Relaxed surfaces of La5ZnTe4 (I4/m)

Miller indices refer to the conventional cell with roughly a = 10.2 Å, c = 6.4 Å. A slab's termination, or an adsorbate's site, needn't be the most stable one. Unless it was free, the lattice is the bulk crystal's, which may come from another functional.

A (310) slab (20 La, 16 Te and 4 Zn atoms), relaxed in r2SCAN+rVV10:
40
Lattice="6.4312 0 0 3.2156 16.0525 0 0 0 25.4819" pbc="T T F"
Te 6.431 0.024 7.671
Te 3.216 3.232 7.679
Te 6.431 12.802 7.72
Te 3.216 9.647 7.756
La 6.431 3.246 8.081
La 3.216 6.433 8.105
Zn 6.431 6.411 8.069
La 6.431 9.549 8.109
La 3.216 12.87 8.113
La 3.216 0.007 8.203
La 3.216 3.097 11.049
La 6.431 6.447 11.042
La 3.216 16.043 11.047
La 3.216 9.589 11.131
La 6.431 12.973 11.079
Zn 3.216 0.011 11.177
Te 6.431 3.216 11.222
Te 3.216 6.352 11.231
Te 6.431 9.715 11.218
Te 3.216 12.797 11.209
Te 3.216 3.279 14.251
Te 6.431 6.416 14.26
Zn 3.216 9.621 14.304
Te 6.431 12.887 14.273
Te 3.216 15.969 14.263
La 3.216 0.043 14.351
La 6.431 3.185 14.44
La 3.216 6.535 14.433
La 6.431 9.641 14.435
La 3.216 12.711 14.403
La 3.216 9.624 17.279
La 6.431 0.082 17.373
La 3.216 3.199 17.377
Zn 6.431 3.22 17.413
La 6.431 6.386 17.401
La 6.431 12.814 17.369
Te 6.431 16.037 17.726
Te 3.216 6.399 17.803
Te 6.431 9.607 17.811
Te 3.216 12.882 17.762

A (310) slab with La10Te8 beyond the crystal's formula (40 La, 32 Te and 6 Zn atoms), relaxed in r2SCAN+rVV10:
78
Lattice="12.8624 0 0 3.2156 16.0525 0 0 0 25.4819" pbc="T T F"
Te 6.433 0.019 7.654
Te 12.861 0.008 7.651
Te 3.196 3.24 7.671
Te 9.668 3.241 7.676
Te 3.199 9.632 7.749
Te 9.662 9.635 7.739
Te 6.432 12.791 7.72
Te 12.863 12.783 7.733
La 12.864 3.146 8.128
La 6.432 3.247 8.136
La 3.361 6.429 8.127
Zn 6.432 6.408 8.105
La 9.502 6.433 8.127
La 6.43 9.533 8.128
La 3.218 12.864 8.124
La 9.645 12.872 8.116
La 9.645 0 8.208
La 12.861 9.589 8.171
La 6.433 16.048 8.203
La 3.224 3.096 11.042
La 9.638 3.097 11.044
La 6.432 6.446 11.045
La 12.862 6.459 11.001
La 3.217 16.041 11.034
La 9.647 16.051 11.028
La 3.216 9.584 11.117
La 9.646 9.588 11.112
La 6.43 12.968 11.072
La 12.863 12.96 11.078
Zn 3.212 0.012 11.168
Zn 9.651 0.01 11.173
Te 12.862 3.231 11.237
Te 3.208 6.349 11.236
Te 9.655 6.351 11.235
Te 6.432 9.718 11.237
Te 3.217 12.795 11.221
Te 9.645 12.801 11.212
Te 6.43 3.215 11.279
Te 12.862 9.706 11.255
Te 3.223 3.283 14.246
Te 9.639 3.28 14.247
Te 6.432 6.4 14.245
Te 12.863 6.416 14.203
Te 3.215 15.966 14.245
Te 9.647 15.978 14.227
Zn 3.219 9.62 14.314
Zn 9.643 9.622 14.309
Te 6.43 12.889 14.261
Te 12.864 12.883 14.27
La 3.215 0.048 14.365
La 9.647 0.043 14.37
La 12.862 3.186 14.437
La 3.208 6.536 14.44
La 9.656 6.535 14.438
La 6.43 9.643 14.447
La 3.217 12.716 14.41
La 9.646 12.724 14.404
La 6.431 3.172 14.481
La 12.863 9.633 14.454
La 6.432 0.042 17.311
La 12.861 6.384 17.346
La 3.213 9.636 17.279
La 9.649 9.632 17.274
La 12.863 0.098 17.354
La 3.07 3.202 17.355
La 9.792 3.199 17.355
Zn 12.862 3.224 17.377
La 6.43 6.485 17.354
La 6.429 12.82 17.358
La 12.864 12.812 17.365
Te 3.232 0 17.733
Te 9.647 12.901 17.749
Te 12.847 16.049 17.743
Te 3.235 6.391 17.811
Te 9.626 6.391 17.806
Te 6.432 9.623 17.831
Te 12.861 9.612 17.828
Te 3.214 12.893 17.762

A (310) slab with La5Te2Zn beyond the crystal's formula (40 La, 30 Te and 8 Zn atoms), relaxed in r2SCAN+rVV10:
78
Lattice="12.8624 0 0 3.2156 16.0525 0 0 0 25.4819" pbc="T T F"
Te 6.434 0.018 7.686
Te 3.198 3.21 7.661
Te 9.669 3.201 7.664
Te 9.648 9.633 7.745
Te 6.413 12.827 7.692
Te 12.88 12.81 7.717
Te 3.217 9.661 7.798
Zn 6.428 6.408 8.043
La 6.434 3.24 8.056
La 3.219 6.43 8.108
La 9.647 6.423 8.108
Zn 12.865 6.36 8.08
La 12.86 9.541 8.122
La 6.437 9.578 8.128
La 9.646 12.856 8.103
La 3.233 0 8.227
La 12.865 3.238 8.155
La 3.216 12.848 8.151
La 12.848 16.045 8.241
La 3.219 3.111 11.037
La 9.646 3.112 11.038
La 6.433 6.428 10.995
La 3.216 16.039 11.027
La 9.647 16.036 11.029
La 12.863 6.44 11.057
La 3.219 9.594 11.149
La 9.645 9.592 11.12
La 6.433 12.954 11.058
La 12.862 12.958 11.082
Zn 3.21 0.007 11.176
Zn 9.651 0.006 11.192
Te 6.432 3.205 11.205
Te 3.217 6.362 11.237
Te 9.647 6.362 11.236
Te 6.433 9.698 11.249
Te 12.862 9.701 11.235
Te 3.215 12.793 11.237
Te 9.648 12.793 11.204
Te 12.863 3.215 11.279
Te 3.214 3.269 14.245
Te 9.647 3.269 14.245
Te 6.43 6.416 14.202
Te 6.431 12.891 14.245
Te 3.214 15.986 14.233
Te 9.647 15.983 14.246
La 3.212 0.037 14.333
Te 12.862 6.427 14.277
Zn 3.221 9.624 14.306
Zn 9.643 9.626 14.29
Te 12.861 12.891 14.278
La 9.649 0.04 14.362
La 6.431 3.191 14.425
La 3.213 6.521 14.445
La 9.648 6.52 14.444
La 3.214 12.73 14.424
La 9.647 12.726 14.4
La 12.861 3.203 14.487
La 6.431 9.645 14.455
La 12.862 9.648 14.453
La 9.661 9.639 17.241
La 6.429 6.394 17.327
La 3.198 9.631 17.255
La 6.431 12.836 17.331
La 6.434 0.091 17.36
La 12.856 0.054 17.354
La 3.212 3.202 17.373
La 9.647 3.208 17.374
Zn 12.866 3.223 17.439
Zn 6.428 3.271 17.402
La 12.86 6.391 17.426
La 12.863 12.828 17.379
Te 6.429 16.023 17.684
Te 12.861 16.051 17.737
Te 3.234 6.422 17.821
Te 9.624 6.43 17.818
Te 12.86 9.613 17.796
Te 3.234 12.857 17.79
Te 9.63 12.874 17.765

A (310) slab with La10Te8 beyond the crystal's formula (20 La, 16 Te and 2 Zn atoms), relaxed in r2SCAN+rVV10:
38
Lattice="6.4312 0 0 3.2156 16.0525 0 0 0 25.4819" pbc="T T F"
Te 6.431 0.007 7.647
Te 3.216 3.262 7.651
Te 3.216 9.612 7.728
Te 6.431 12.777 7.723
La 3.216 12.855 8.125
La 3.216 0.002 8.201
La 6.431 3.169 8.187
La 3.216 6.435 8.219
La 6.431 9.568 8.185
La 0 0.001 11.024
La 3.216 3.117 11.013
La 6.431 6.456 10.96
La 3.216 9.579 11.087
La 6.431 12.964 11.068
Zn 3.216 0.018 11.163
Te 3.216 12.799 11.223
Te 6.431 3.232 11.304
Te 3.216 6.357 11.287
Te 6.431 9.714 11.27
Te 3.216 3.275 14.195
Te 6.431 6.399 14.178
Te 3.216 15.97 14.212
Zn 3.216 9.614 14.319
Te 6.431 12.885 14.259
La 3.216 0.052 14.395
La 3.216 12.72 14.414
La 6.431 3.175 14.522
La 3.216 6.514 14.469
La 6.431 9.63 14.457
La 6.431 0.064 17.297
La 3.216 3.196 17.263
La 6.431 6.462 17.295
La 3.216 9.629 17.281
La 6.431 12.829 17.357
Te 3.216 0.02 17.754
Te 3.216 6.37 17.831
Te 6.431 9.624 17.835
Te 3.216 12.907 17.759

A (310) slab with La20Te16 beyond the crystal's formula (40 La, 32 Te and 4 Zn atoms), relaxed in r2SCAN+rVV10:
76
Lattice="12.8624 0 0 3.2156 16.0525 0 0 0 25.4819" pbc="T T F"
Te 0.037 0.019 7.678
Te 3.225 3.198 7.687
Te 9.616 3.241 7.666
Te 9.637 9.628 7.662
Te 6.426 12.827 7.724
Te 12.86 12.785 7.711
Te 9.617 16.049 7.664
Te 3.24 9.622 7.753
La 12.863 3.244 8.108
La 3.08 6.41 8.137
La 9.785 6.433 8.132
Zn 12.863 6.396 8.104
La 12.867 9.527 8.134
La 3.221 12.868 8.144
La 9.63 12.858 8.148
La 6.413 3.126 8.189
La 6.449 9.627 8.173
La 12.863 16.041 8.194
La 6.44 16.048 8.448
La 3.231 3.109 11.012
La 9.642 3.107 11.03
La 12.865 6.442 11.03
La 6.438 6.462 10.986
La 9.64 9.592 10.968
La 6.438 12.902 11.023
La 9.738 16.038 11.002
La 15.961 16.032 11.005
La 3.227 9.575 11.118
La 12.86 12.976 11.051
Zn 9.638 0.008 11.155
Te 12.87 3.193 11.242
Te 3.228 6.333 11.244
Te 3.219 12.795 11.238
Te 6.434 3.226 11.301
Te 9.645 6.369 11.259
Te 6.446 9.7 11.275
Te 12.853 9.717 11.259
Te 9.649 12.786 11.263
Te 3.218 3.262 14.223
Te 9.635 3.298 14.238
Te 6.428 6.405 14.181
Te 12.855 6.438 14.24
Te 6.429 12.898 14.219
Te 12.859 12.889 14.244
Te 3.225 15.967 14.223
Te 9.632 15.984 14.207
Zn 3.224 9.623 14.327
La 9.635 0.056 14.364
La 3.218 12.708 14.431
La 3.222 0.039 14.514
La 6.425 3.17 14.496
La 12.86 3.19 14.452
La 3.221 6.525 14.452
La 9.631 6.522 14.47
La 6.34 9.646 14.48
La 12.98 9.652 14.476
La 9.64 12.782 14.459
La 9.637 9.636 17.034
La 6.413 0.004 17.309
La 12.858 0.105 17.348
La 3.078 3.199 17.35
La 9.783 3.222 17.345
La 6.449 6.506 17.292
La 3.214 9.643 17.288
La 6.448 12.826 17.334
La 12.857 12.816 17.338
Zn 12.861 3.235 17.378
La 12.862 6.388 17.373
Te 9.622 0.009 17.729
Te 3.225 0.003 17.82
Te 3.246 6.39 17.816
Te 9.637 6.434 17.795
Te 6.461 9.635 17.818
Te 12.826 9.613 17.804
Te 3.218 12.899 17.771
Te 9.652 12.857 17.757

A (310) slab with La14Te12 beyond the crystal's formula (34 La, 28 Te and 4 Zn atoms), relaxed in r2SCAN+rVV10:
66
Lattice="6.4312 0 0 0 32.105 0 0 0 28.6924" pbc="T T F"
Te 0 0.197 7.588
Te 3.216 28.834 7.64
La 0 29.238 8.028
La 3.216 31.972 8.121
La 0 0.028 10.923
Te 0 3.313 10.91
Te 3.216 6.454 10.887
Te 0 9.732 10.919
Te 3.216 12.94 10.992
Te 3.216 19.22 11.033
Te 0 22.31 11.029
Te 3.216 25.623 10.962
La 3.216 28.985 10.95
Zn 3.216 0.054 11.056
La 3.216 3.149 11.057
Te 0 28.781 11.086
La 0 6.527 11.207
La 3.216 9.699 11.398
La 0 12.883 11.388
La 3.216 22.424 11.444
La 0 25.538 11.389
La 3.216 16.094 11.511
La 0 19.108 11.517
Te 3.216 3.309 14.117
Te 3.216 28.935 14.147
Te 0 32.027 14.096
Te 0 6.387 14.248
La 3.216 0.06 14.285
La 0 3.153 14.261
La 3.216 6.572 14.296
La 0 9.631 14.346
Zn 3.216 9.631 14.346
Zn 0 25.684 14.346
La 3.216 25.684 14.346
La 0 28.783 14.324
La 3.216 12.691 14.396
Te 0 12.876 14.445
La 0 16.11 14.431
La 3.216 19.203 14.407
La 0 22.585 14.369
Te 3.216 22.433 14.545
Te 3.216 15.954 14.575
Te 0 19.341 14.597
La 0 0.155 17.175
La 3.216 3.169 17.181
La 3.216 28.944 17.249
La 0 6.38 17.305
La 3.216 9.563 17.294
La 0 25.83 17.303
La 0 12.736 17.486
La 3.216 16.114 17.636
Zn 3.216 19.209 17.636
Te 0 22.587 17.606
Te 3.216 0.043 17.659
Te 3.216 6.323 17.7
La 3.216 22.383 17.742
Te 3.216 25.745 17.731
Te 0 29.058 17.663
Te 0 9.531 17.773
Te 3.216 12.809 17.806
Te 0 15.95 17.782
La 0 19.235 17.769
La 3.216 19.396 20.572
La 0 22.13 20.665
Te 0 19.066 21.104
Te 3.216 22.534 21.053
